Relaxed crystal structures

DyPdGe (Imm2), relaxed in r2SCAN:
{"group": "Imm2", "cell": {"a": 4.374, "b": 20.967, "c": 7.572}, "sites": [["Dy", "2a", 0, 0, 0], ["Dy", "2b", 0, 0.5, 0.0812], ["Dy", "4d", 0, 0.1664, 0.0822], ["Dy", "4d", 0, 0.3326, 0.0081], ["Pd", "4d", 0, 0.0726, 0.371], ["Pd", "4d", 0, 0.2337, 0.7152], ["Pd", "4d", 0, 0.3955, 0.3749], ["Ge", "4d", 0, 0.0928, 0.7034], ["Ge", "4d", 0, 0.2646, 0.3859], ["Ge", "4d", 0, 0.4355, 0.7023]]}

AcNiSn (P21/c), relaxed in r2SCAN:
{"group": "P2_1/c", "cell": {"a": 6.673, "b": 6.732, "c": 8.298, "beta": 124.55}, "sites": [["Ac", "4e", 0.1994, 0.1462, 0.4185], ["Ni", "4e", 0.3742, 0.5891, 0.3343], ["Sn", "4e", 0.2801, 0.6454, 0.5872]]}

LaPtSn (Pnma), relaxed in r2SCAN:
{"group": "Pnma", "cell": {"a": 7.625, "b": 4.694, "c": 8.105}, "sites": [["La", "4c", 0.0154, 0.25, 0.6953], ["Pt", "4c", 0.2921, 0.25, 0.4092], ["Sn", "4c", 0.1749, 0.25, 0.0835]]}

LaPtSn (Pnma), relaxed in PBEsol:
{"group": "Pnma", "cell": {"a": 7.506, "b": 4.649, "c": 8.042}, "sites": [["La", "4c", 0.0156, 0.25, 0.6933], ["Pt", "4c", 0.2902, 0.25, 0.4076], ["Sn", "4c", 0.1728, 0.25, 0.0827]]}
